Relaxed structures from a DFT study of N on Si's site next to interstitial C in Si (Fd-3m)

They can include metastable forms and reference structures, such as a clean host or a free molecule. Learned potentials proposed many of the starting structures, and made any amorphous part.

A periodic cell (CNSi255, charge -1), relaxed in HSE06:
257
Lattice="-10.8781 10.8781 10.8781 10.8781 -10.8781 10.8781 10.8781 10.8781 -10.8781" pbc="T T T"
Si 6.806 9.514 -6.798
Si 12.22 9.505 -6.808
Si 9.514 12.235 -6.807
Si 8.163 8.15 -5.436
Si 13.572 8.144 -5.441
Si 5.452 10.875 -5.435
Si 10.869 10.871 -5.437
Si 5.43 16.295 -5.432
Si 4.086 4.078 -4.073
Si 9.517 4.066 -4.066
Si 14.984 4.105 -4.083
Si 6.808 6.788 -4.07
Si 12.226 6.786 -4.074
Si 4.114 9.505 -4.062
Si 9.519 9.504 -4.066
Si 6.809 12.236 -4.076
Si 5.443 2.716 -2.704
Si 10.88 2.713 -2.698
Si 2.723 5.438 -2.719
Si 8.161 5.426 -2.703
Si 13.604 5.442 -2.717
Si 5.46 8.15 -2.706
Si 10.872 8.136 -2.696
Si 8.164 10.875 -2.711
Si 5.452 13.597 -2.714
Si 12.254 4.074 -1.351
Si 4.084 6.797 -1.357
Si 1.383 9.52 -1.369
Si 4.076 12.231 -1.382
Si 4.074 17.665 -1.366
Si 9.521 1.356 -1.324
Si 6.807 4.071 -1.332
Si 9.528 6.76 -1.322
Si 6.812 9.509 -1.346
Si 12.223 9.511 -1.342
Si 16.304 -0.009 0.021
Si 2.689 2.72 -0.014
Si 8.162 2.711 0.043
Si 13.662 2.731 -0.028
Si 5.431 5.436 0.007
Si 8.165 8.143 0.015
Si 2.723 8.159 0.002
Si 5.435 10.874 -0.007
Si 10.869 10.876 0.016
Si 2.713 13.589 -0.029
Si 2.706 19.022 -0.01
Si 10.871 0.047 0.097
Si 10.884 5.382 0.055
Si 12.332 1.396 1.348
Si 4.018 4.105 1.342
Si 14.996 4.092 1.35
Si 1.361 12.235 1.347
Si 4.07 14.955 1.342
Si 1.344 17.643 1.327
Si 14.929 -1.355 1.41
Si 1.343 1.356 1.355
Si 6.713 1.395 1.355
Si 17.685 1.359 1.352
Si 1.34 6.818 1.354
Si 6.805 6.778 1.37
Si 12.253 6.787 1.368
Si 4.085 9.514 1.363
Si 9.516 9.508 1.375
Si 6.793 12.238 1.359
Si 9.558 3.99 1.461
Si 9.489 -1.13 1.619
Si 2.699 -0.006 2.717
Si 19.041 -0.016 2.704
Si -0.01 2.731 2.71
Si 16.335 2.72 2.718
Si 5.352 2.752 2.692
Si 8.162 5.406 2.729
Si -2.715 5.452 2.714
Si 2.683 5.458 2.719
Si 13.664 5.469 2.715
Si 5.44 8.147 2.724
Si 10.883 8.144 2.725
Si -0.013 8.177 2.717
Si 2.719 10.878 2.718
Si 8.149 10.874 2.724
Si -0.001 13.591 2.713
Si 5.43 13.601 2.714
Si 2.703 16.299 2.709
Si -0.008 19.012 2.699
Si 10.866 -2.603 2.83
Si 13.556 0.001 2.793
Si 11.065 2.696 2.801
Si 7.938 0.165 2.914
Si 10.313 0.769 3.97
Si 6.749 4.062 4.047
Si 9.518 -4.061 4.075
Si 14.943 -4.052 4.088
Si 6.705 -1.396 4.106
Si 4.051 1.356 4.082
Si 14.978 1.357 4.076
Si -4.07 4.084 4.077
Si 1.341 4.087 4.085
Si 12.341 4.126 4.09
Si -1.363 6.811 4.083
Si 4.063 6.797 4.08
Si 9.521 6.776 4.08
Si -4.064 9.534 4.082
Si 1.354 9.526 4.082
Si 6.793 9.511 4.087
Si -1.36 12.243 4.082
Si 4.077 12.239 4.08
Si 1.353 14.946 4.079
Si -1.362 17.664 4.077
Si 4.054 17.661 4.074
N 8.62 1.204 4.182
Si 12.116 -1.202 4.289
Si 8.023 2.487 5.242
Si 5.473 -5.395 5.435
Si 10.884 -5.416 5.437
Si 16.308 -5.428 5.441
Si 8.254 -2.603 5.419
Si 13.566 2.643 5.448
Si -2.713 2.726 5.444
Si 2.697 2.72 5.442
Si 5.419 5.425 5.434
Si 10.879 5.392 5.418
Si 8.156 8.141 5.436
Si 13.599 8.142 5.436
Si 2.709 8.162 5.446
Si -5.441 10.877 5.445
Si -0.002 10.885 5.449
Si 5.431 10.875 5.446
Si 10.876 10.871 5.431
Si -2.728 13.596 5.445
Si 2.731 13.608 5.446
Si -0.009 16.302 5.444
Si 13.595 -2.673 5.453
C 11.082 -0.071 5.547
Si 5.372 -0.026 5.468
Si -0.009 5.453 5.453
Si -2.725 8.161 5.452
Si 9.788 -1.14 6.596
Si 9.488 3.89 6.612
Si 12.134 1.132 6.656
Si 9.52 -6.784 6.783
Si 12.263 -4.069 6.796
Si 6.862 -3.999 6.774
Si 4.028 -1.374 6.817
Si 6.737 1.335 6.811
Si 1.34 1.365 6.809
Si 14.936 4.03 6.798
Si -1.368 4.098 6.819
Si 4.057 4.079 6.804
Si -4.089 6.79 6.811
Si 1.346 6.815 6.82
Si 6.793 6.771 6.787
Si 12.226 6.768 6.786
Si -6.802 9.508 6.802
Si -1.363 9.524 6.818
Si 4.068 9.515 6.814
Si 9.514 9.506 6.794
Si -4.079 12.232 6.812
Si 1.367 12.243 6.812
Si 6.81 12.239 6.785
Si 8.246 0.014 8.049
Si 10.874 2.615 8.039
Si 8.167 5.324 8.045
Si 8.17 -5.408 8.136
Si 5.448 -2.707 8.145
Si 10.906 -2.643 8.081
Si 13.6 -0.01 8.125
Si 13.598 5.419 8.146
Si 10.873 8.135 8.143
Si 5.464 13.606 8.142
Si 2.688 -0.002 8.175
Si -0.008 2.736 8.177
Si 5.408 2.715 8.166
Si 2.707 5.447 8.17
Si -2.713 5.47 8.195
Si 5.436 8.142 8.159
Si -5.436 8.161 8.173
Si -0.007 8.177 8.195
Si -2.721 10.88 8.185
Si 2.708 10.877 8.187
Si 8.151 10.87 8.157
Si 6.856 -1.339 9.444
Si 12.22 4.015 9.436
Si 9.505 6.723 9.445
Si 6.817 -6.779 9.5
Si 12.223 -6.793 9.504
Si 4.095 -4.072 9.512
Si 9.534 -4.019 9.457
Si -1.362 1.362 9.53
Si 4.058 1.36 9.526
Si 9.517 1.361 9.491
Si -4.076 4.087 9.527
Si 1.343 4.108 9.545
Si 6.794 4.069 9.496
Si 4.064 6.807 9.533
Si -4.073 9.513 9.549
Si 6.787 9.506 9.523
Si 12.225 9.503 9.508
Si -6.818 12.235 9.515
Si 4.115 12.238 9.499
Si 9.515 12.236 9.508
Si -1.383 6.857 9.581
Si 1.328 9.544 9.579
Si 10.871 -5.402 10.842
Si 8.172 -2.697 10.849
Si 5.47 0.003 10.836
Si 10.874 5.389 10.823
Si 8.16 8.11 10.834
Si 8.162 -8.151 10.866
Si 5.464 -5.425 10.869
Si 2.726 -2.723 10.878
Si 10.884 0.004 10.854
Si -2.718 2.727 10.889
Si 2.707 2.73 10.888
Si 8.156 2.714 10.86
Si -5.433 5.45 10.883
Si 5.439 5.437 10.866
Si -0.007 5.488 10.915
Si 2.706 8.17 10.907
Si -5.467 10.869 10.874
Si 10.869 10.868 10.868
Si -2.679 8.272 10.99
Si 9.518 -6.776 12.216
Si 6.82 -4.058 12.221
Si 4.105 -1.356 12.216
Si 9.519 -1.341 12.224
Si 1.356 1.362 12.246
Si 6.794 1.367 12.228
Si -1.361 4.096 12.248
Si 4.068 4.096 12.24
Si 9.516 4.068 12.223
Si -4.072 6.825 12.232
Si 6.797 6.791 12.23
Si -6.822 9.509 12.235
Si 9.511 9.487 12.209
Si 1.325 6.87 12.304
Si 5.469 -2.698 13.592
Si 2.733 -0.003 13.587
Si 8.162 0.015 13.592
Si 0.001 2.729 13.603
Si 5.431 2.726 13.593
Si 8.158 5.429 13.589
Si -2.725 5.459 13.598
Si 2.708 5.468 13.603
Si -5.477 8.133 13.59
Si 5.445 8.155 13.599
Si -4.083 4.091 14.947
Si 4.122 -4.057 14.956
Si 1.369 -1.368 14.952
Si -1.36 1.36 14.952
Si 4.081 1.36 14.958
Si 1.362 4.092 14.962
Si 6.792 4.083 14.959
Si -2.717 2.728 16.303
Si 2.721 2.723 16.318
Si 1.354 1.359 17.669
Si 2.707 -0.006 19.029
Si -0.011 2.723 19.022

A periodic cell (CNSi255, charge -1), relaxed in DD-r2SCAN (8.5% exact exchange):
257
Lattice="-10.8755 10.8755 10.8755 10.8755 -10.8755 10.8755 10.8755 10.8755 -10.8755" pbc="T T T"
Si 6.806 9.512 -6.796
Si 12.218 9.504 -6.806
Si 9.513 12.233 -6.805
Si 8.162 8.149 -5.435
Si 13.57 8.143 -5.439
Si 5.452 10.873 -5.433
Si 10.868 10.869 -5.436
Si 5.43 16.293 -5.43
Si 4.086 4.079 -4.071
Si 9.515 4.067 -4.065
Si 14.981 4.105 -4.082
Si 6.807 6.788 -4.069
Si 12.224 6.786 -4.073
Si 4.111 9.504 -4.063
Si 9.518 9.503 -4.065
Si 6.808 12.234 -4.075
Si 5.442 2.717 -2.704
Si 10.878 2.714 -2.699
Si 2.722 5.44 -2.72
Si 8.16 5.426 -2.702
Si 13.602 5.443 -2.717
Si 10.871 8.135 -2.695
Si 5.458 8.15 -2.707
Si 8.163 10.873 -2.71
Si 5.452 13.594 -2.712
Si 12.252 4.075 -1.351
Si 4.084 6.797 -1.357
Si 1.384 9.519 -1.367
Si 4.077 12.229 -1.379
Si 4.074 17.662 -1.365
Si 9.521 1.357 -1.325
Si 6.807 4.071 -1.332
Si 9.526 6.76 -1.321
Si 6.811 9.508 -1.346
Si 12.222 9.51 -1.342
Si 16.302 -0.008 0.019
Si 2.691 2.721 -0.014
Si 8.161 2.711 0.043
Si 13.659 2.732 -0.029
Si 5.431 5.435 0.007
Si 8.163 8.143 0.015
Si 2.724 8.158 0.003
Si 5.436 10.873 -0.005
Si 10.868 10.874 0.016
Si 2.713 13.587 -0.027
Si 2.707 19.02 -0.009
Si 10.87 0.045 0.092
Si 10.883 5.382 0.056
Si 12.332 1.395 1.344
Si 4.021 4.104 1.343
Si 14.994 4.092 1.35
Si 1.362 12.233 1.348
Si 4.071 14.952 1.343
Si 1.346 17.641 1.328
Si 14.929 -1.355 1.408
Si 1.344 1.357 1.354
Si 6.718 1.393 1.358
Si 17.682 1.36 1.352
Si 1.342 6.817 1.354
Si 6.805 6.777 1.37
Si 12.251 6.786 1.368
Si 4.085 9.513 1.364
Si 9.515 9.507 1.375
Si 6.794 12.236 1.359
Si 9.556 3.989 1.461
Si 9.483 -1.14 1.604
Si 16.32 -2.722 2.72
Si 2.7 -0.004 2.716
Si 19.037 -0.014 2.703
Si -0.009 2.73 2.709
Si 16.332 2.72 2.717
Si 5.355 2.75 2.693
Si 8.161 5.405 2.73
Si -2.713 5.452 2.713
Si 2.685 5.456 2.718
Si 13.66 5.467 2.716
Si 5.441 8.146 2.724
Si 10.881 8.143 2.724
Si -0.011 8.175 2.717
Si -2.715 10.891 2.714
Si 2.72 10.877 2.717
Si 8.15 10.873 2.724
Si 0.001 13.589 2.713
Si 5.431 13.599 2.714
Si 2.704 16.298 2.709
Si -0.006 19.009 2.699
Si 10.863 -2.604 2.823
Si 13.559 0.003 2.788
Si 11.063 2.691 2.799
Si 7.95 0.164 2.913
Si 10.308 0.777 3.984
Si 6.748 4.063 4.048
Si 9.517 -4.058 4.074
Si 14.938 -4.048 4.087
Si 6.709 -1.392 4.104
Si 4.051 1.357 4.081
Si 14.976 1.358 4.076
Si -4.068 4.084 4.076
Si 1.342 4.087 4.084
Si 12.337 4.122 4.089
Si -1.361 6.81 4.082
Si 4.064 6.796 4.079
Si 9.52 6.775 4.08
Si -4.063 9.533 4.081
Si 1.355 9.525 4.081
Si 6.793 9.509 4.086
Si -1.359 12.242 4.081
Si 4.078 12.237 4.08
Si 1.355 14.945 4.079
Si -1.361 17.662 4.076
Si 4.056 17.66 4.074
N 8.617 1.208 4.188
Si 12.105 -1.192 4.278
Si 8.019 2.492 5.247
Si 5.473 -5.393 5.434
Si 10.882 -5.413 5.436
Si 16.304 -5.424 5.439
Si 13.586 -2.665 5.446
Si 8.252 -2.601 5.419
Si 13.566 2.644 5.449
Si -2.711 2.725 5.442
Si 2.697 2.72 5.441
Si 5.418 5.425 5.434
Si 10.877 5.391 5.417
Si 8.156 8.14 5.435
Si 13.596 8.142 5.435
Si -2.723 8.16 5.45
Si 2.71 8.161 5.445
Si -5.438 10.876 5.444
Si -0.001 10.884 5.448
Si 5.432 10.874 5.445
Si 10.875 10.87 5.43
Si -2.726 13.595 5.444
Si 2.732 13.606 5.445
Si -0.007 16.3 5.442
Si 5.373 -0.025 5.465
Si -0.008 5.452 5.451
C 11.077 -0.064 5.555
Si 9.783 -1.139 6.602
Si 9.487 3.893 6.614
Si 12.134 1.137 6.663
Si 9.52 -6.781 6.782
Si 12.26 -4.064 6.793
Si 6.861 -3.997 6.774
Si 4.03 -1.373 6.815
Si 6.734 1.336 6.813
Si 1.341 1.365 6.807
Si 14.935 4.031 6.798
Si -1.367 4.097 6.816
Si 4.057 4.08 6.803
Si -4.086 6.79 6.809
Si 1.347 6.814 6.817
Si 6.793 6.771 6.786
Si 12.225 6.767 6.784
Si -6.8 9.508 6.8
Si -1.362 9.523 6.815
Si 4.069 9.514 6.811
Si 9.513 9.505 6.792
Si -4.078 12.231 6.811
Si 1.368 12.242 6.81
Si 6.81 12.237 6.784
Si 10.873 2.619 8.042
Si 8.166 5.326 8.046
Si 8.169 -5.406 8.135
Si 5.448 -2.705 8.143
Si 10.904 -2.642 8.082
Si 8.242 0.016 8.051
Si 13.6 -0.009 8.127
Si 13.596 5.419 8.144
Si 10.872 8.134 8.141
Si 5.464 13.604 8.14
Si 2.69 -0.001 8.173
Si -0.007 2.735 8.174
Si 5.407 2.716 8.166
Si 2.707 5.447 8.168
Si -2.711 5.468 8.192
Si 5.437 8.142 8.157
Si -5.434 8.16 8.17
Si -0.006 8.175 8.192
Si -2.719 10.879 8.182
Si 2.709 10.875 8.184
Si 8.151 10.868 8.155
Si 6.854 -1.338 9.445
Si 12.218 4.018 9.437
Si 9.504 6.724 9.444
Si 6.817 -6.777 9.498
Si 12.222 -6.789 9.501
Si 4.095 -4.07 9.51
Si 9.533 -4.018 9.457
Si -1.36 1.363 9.528
Si 4.057 1.361 9.525
Si 9.515 1.363 9.491
Si -4.074 4.087 9.525
Si 1.344 4.107 9.542
Si 6.793 4.069 9.495
Si 4.064 6.807 9.53
Si -4.073 9.514 9.544
Si 6.788 9.505 9.52
Si 12.224 9.502 9.506
Si -6.813 12.233 9.514
Si 4.115 12.237 9.496
Si 9.515 12.234 9.506
Si -1.38 6.854 9.575
Si 1.331 9.542 9.573
Si 10.87 -5.401 10.84
Si 8.171 -2.696 10.848
Si 5.469 0.004 10.836
Si 10.873 5.391 10.823
Si 8.159 8.11 10.833
Si 8.161 -8.149 10.864
Si 5.463 -5.423 10.866
Si 2.726 -2.722 10.876
Si 10.882 0.006 10.853
Si -2.716 2.728 10.886
Si 2.707 2.73 10.886
Si 8.155 2.715 10.859
Si -5.431 5.449 10.881
Si 5.439 5.437 10.865
Si -0.006 5.486 10.911
Si 2.707 8.169 10.904
Si -5.462 10.869 10.874
Si 10.868 10.867 10.866
Si -2.682 8.264 10.98
Si 9.518 -6.774 12.214
Si 6.819 -4.056 12.219
Si 4.104 -1.355 12.215
Si 9.518 -1.34 12.222
Si 1.357 1.363 12.244
Si 6.794 1.368 12.226
Si -1.359 4.096 12.245
Si 4.068 4.096 12.238
Si 9.515 4.068 12.221
Si -4.071 6.823 12.23
Si 6.797 6.79 12.228
Si -6.818 9.508 12.232
Si 9.51 9.486 12.206
Si 1.326 6.868 12.299
Si 5.468 -2.697 13.589
Si 2.732 -0.002 13.585
Si 0.002 2.729 13.6
Si 5.431 2.727 13.591
Si 8.157 5.43 13.587
Si -2.722 5.459 13.596
Si 2.709 5.468 13.601
Si -5.473 8.134 13.588
Si 1.37 -1.367 14.949
Si -1.358 1.361 14.949
Si -4.08 4.091 14.944
Si 4.121 -4.057 14.953
Si 4.08 1.361 14.955
Si 1.363 4.092 14.958
Si 6.79 4.084 14.956
Si -2.715 2.729 16.3
Si 2.721 2.724 16.315
Si 1.355 1.36 17.665
Si 2.709 -0.005 19.025
Si -0.009 2.723 19.018

A periodic cell (CNSi255, charge -1), relaxed in r2SCAN:
257
Lattice="-10.8885 10.8885 10.8885 10.8885 -10.8885 10.8885 10.8885 10.8885 -10.8885" pbc="T T T"
Si 6.814 9.524 -6.804
Si 12.233 9.515 -6.814
Si 9.525 12.248 -6.813
Si 8.172 8.159 -5.441
Si 13.586 8.153 -5.446
Si 5.458 10.886 -5.44
Si 10.881 10.882 -5.442
Si 5.437 16.312 -5.437
Si 4.091 4.084 -4.076
Si 9.527 4.072 -4.07
Si 14.999 4.109 -4.087
Si 6.815 6.796 -4.074
Si 12.239 6.794 -4.078
Si 4.116 9.516 -4.067
Si 9.529 9.515 -4.07
Si 6.817 12.249 -4.08
Si 5.449 2.72 -2.707
Si 10.891 2.717 -2.702
Si 2.726 5.447 -2.723
Si 8.17 5.433 -2.706
Si 13.618 5.449 -2.72
Si 10.884 8.144 -2.698
Si 5.465 8.16 -2.71
Si 8.173 10.886 -2.713
Si 5.459 13.611 -2.716
Si 12.266 4.08 -1.353
Si 4.089 6.805 -1.358
Si 1.385 9.53 -1.368
Si 4.082 12.244 -1.381
Si 4.079 17.683 -1.367
Si 9.532 1.359 -1.327
Si 6.814 4.076 -1.334
Si 9.537 6.768 -1.323
Si 6.819 9.519 -1.348
Si 12.236 9.522 -1.344
Si 16.322 -0.008 0.019
Si 2.694 2.724 -0.014
Si 8.171 2.714 0.042
Si 13.676 2.735 -0.03
Si 5.438 5.442 0.007
Si 2.727 8.168 0.003
Si 8.173 8.152 0.015
Si 5.443 10.886 -0.005
Si 10.881 10.887 0.016
Si 2.717 13.604 -0.027
Si 2.711 19.042 -0.01
Si 10.884 0.045 0.09
Si 10.896 5.388 0.055
Si 12.348 1.395 1.343
Si 4.026 4.108 1.344
Si 1.364 12.248 1.349
Si 4.075 14.97 1.344
Si 1.347 17.662 1.329
Si 14.947 -1.357 1.409
Si 1.346 1.359 1.356
Si 6.727 1.395 1.359
Si 17.703 1.361 1.353
Si 15.011 4.097 1.351
Si 1.344 6.825 1.356
Si 6.813 6.785 1.372
Si 12.265 6.794 1.37
Si 4.091 9.524 1.365
Si 9.527 9.518 1.376
Si 6.802 12.251 1.361
Si 9.567 3.994 1.462
Si 9.493 -1.143 1.603
Si 16.34 -2.725 2.724
Si 2.703 -0.004 2.719
Si 19.06 -0.014 2.706
Si -0.009 2.734 2.712
Si 16.351 2.724 2.721
Si 5.363 2.753 2.696
Si 8.171 5.411 2.733
Si -2.716 5.458 2.717
Si 2.688 5.463 2.721
Si 13.675 5.472 2.719
Si -0.011 8.185 2.72
Si 5.447 8.155 2.727
Si 10.894 8.152 2.728
Si -2.718 10.904 2.717
Si 2.723 10.89 2.721
Si 8.16 10.886 2.727
Si 0.001 13.605 2.716
Si 5.438 13.615 2.718
Si 2.708 16.317 2.713
Si -0.006 19.032 2.702
Si 10.877 -2.606 2.827
Si 13.577 0.003 2.791
Si 11.077 2.693 2.799
Si 7.961 0.164 2.916
Si 10.32 0.783 3.994
Si 9.529 -4.062 4.079
Si 14.957 -4.053 4.092
Si 6.718 -1.393 4.109
Si 4.056 1.359 4.086
Si 14.995 1.36 4.081
Si -4.073 4.089 4.081
Si 1.344 4.092 4.089
Si 6.755 4.069 4.053
Si 12.35 4.125 4.095
Si -1.363 6.818 4.087
Si 4.068 6.805 4.084
Si 9.531 6.783 4.085
Si -4.068 9.544 4.086
Si 1.357 9.536 4.086
Si 6.801 9.521 4.091
Si -1.361 12.257 4.086
Si 4.083 12.252 4.084
Si 1.357 14.963 4.083
Si -1.362 17.683 4.081
Si 4.061 17.681 4.079
N 8.627 1.211 4.195
Si 12.123 -1.195 4.283
Si 8.026 2.498 5.257
Si 5.479 -5.4 5.44
Si 10.895 -5.42 5.442
Si 16.323 -5.43 5.446
Si 8.262 -2.605 5.426
Si -2.715 2.728 5.449
Si 2.701 2.724 5.448
Si 5.424 5.433 5.441
Si 10.89 5.397 5.424
Si 8.166 8.15 5.441
Si 13.613 8.151 5.442
Si -5.445 10.889 5.45
Si 10.888 10.883 5.437
Si -0.007 16.32 5.449
Si 13.603 -2.669 5.453
Si 5.38 -0.025 5.472
Si 13.582 2.647 5.455
Si -0.008 5.458 5.457
Si -2.727 8.17 5.456
Si 2.713 8.171 5.451
Si -0.001 10.897 5.454
Si 5.438 10.887 5.451
Si -2.73 13.611 5.45
Si 2.735 13.623 5.451
C 11.09 -0.065 5.56
Si 9.793 -1.141 6.612
Si 9.498 3.899 6.623
Si 12.149 1.138 6.673
Si 9.531 -6.789 6.79
Si 12.275 -4.07 6.801
Si 6.869 -4.002 6.782
Si 4.035 -1.374 6.823
Si 6.741 1.338 6.822
Si 1.343 1.366 6.815
Si 14.953 4.036 6.806
Si -1.368 4.101 6.824
Si 4.061 4.085 6.811
Si -4.091 6.798 6.817
Si 1.348 6.822 6.825
Si 6.801 6.779 6.794
Si 12.24 6.775 6.792
Si -6.808 9.519 6.808
Si -1.363 9.534 6.823
Si 4.074 9.525 6.819
Si 9.525 9.516 6.8
Si -4.082 12.246 6.818
Si 1.37 12.256 6.817
Si 6.818 12.252 6.792
Si 8.179 -5.413 8.145
Si 10.917 -2.645 8.092
Si 8.251 0.017 8.061
Si 13.616 -0.01 8.137
Si 10.885 2.623 8.052
Si 8.175 5.333 8.056
Si 5.47 13.62 8.15
Si 5.455 -2.708 8.153
Si 2.693 -0.001 8.182
Si -0.007 2.739 8.184
Si 5.412 2.719 8.176
Si 13.612 5.425 8.154
Si -2.715 5.475 8.201
Si 2.71 5.454 8.178
Si 10.885 8.143 8.151
Si -5.44 8.17 8.18
Si -0.006 8.185 8.201
Si 5.443 8.152 8.167
Si -2.722 10.892 8.191
Si 2.713 10.889 8.193
Si 8.161 10.881 8.165
Si 12.233 4.023 9.448
Si 6.825 -6.785 9.509
Si 12.236 -6.797 9.513
Si 4.099 -4.075 9.521
Si 9.544 -4.022 9.468
Si 6.861 -1.34 9.456
Si -1.362 1.364 9.539
Si 4.061 1.363 9.537
Si 9.527 1.365 9.502
Si -4.079 4.092 9.536
Si 6.801 4.074 9.507
Si 9.516 6.733 9.456
Si 4.069 6.815 9.542
Si 6.796 9.516 9.531
Si 12.239 9.514 9.517
Si -6.821 12.248 9.525
Si 4.12 12.251 9.507
Si 1.345 4.112 9.553
Si -1.381 6.862 9.586
Si -4.078 9.526 9.555
Si 1.333 9.553 9.584
Si 5.475 0.004 10.849
Si 10.885 5.397 10.836
Si 8.169 8.12 10.846
Si 8.171 -8.158 10.876
Si 5.469 -5.429 10.879
Si 10.883 -5.407 10.853
Si 2.73 -2.725 10.889
Si 8.18 -2.699 10.861
Si 10.895 0.006 10.866
Si -2.719 2.731 10.899
Si 2.709 2.734 10.9
Si 8.165 2.718 10.872
Si 5.445 5.443 10.878
Si -5.438 5.456 10.894
Si -0.006 5.493 10.925
Si 2.711 8.178 10.917
Si -5.469 10.882 10.887
Si 10.881 10.879 10.879
Si -2.687 8.273 10.993
Si 9.529 -6.782 12.228
Si 6.827 -4.061 12.233
Si 4.109 -1.357 12.229
Si 9.529 -1.341 12.237
Si 6.802 1.37 12.241
Si 9.526 4.073 12.236
Si -4.076 6.831 12.245
Si 6.805 6.798 12.242
Si -6.826 9.519 12.247
Si 9.522 9.498 12.221
Si 1.358 1.365 12.259
Si -1.361 4.101 12.26
Si 4.073 4.101 12.253
Si 1.328 6.876 12.314
Si 5.474 -2.701 13.605
Si 2.736 -0.002 13.601
Si 0.002 2.733 13.617
Si 5.437 2.73 13.607
Si 8.167 5.436 13.603
Si -2.725 5.466 13.612
Si 2.712 5.475 13.617
Si -5.479 8.145 13.604
Si 4.125 -4.062 14.97
Si 1.371 -1.368 14.967
Si -1.36 1.363 14.967
Si 4.085 1.363 14.973
Si -4.085 4.096 14.962
Si 1.364 4.097 14.976
Si 6.798 4.089 14.973
Si -2.718 2.732 16.32
Si 2.725 2.727 16.334
Si 1.357 1.361 17.687
Si 2.712 -0.005 19.048
Si -0.009 2.727 19.041
Si -1.362 1.36 20.406
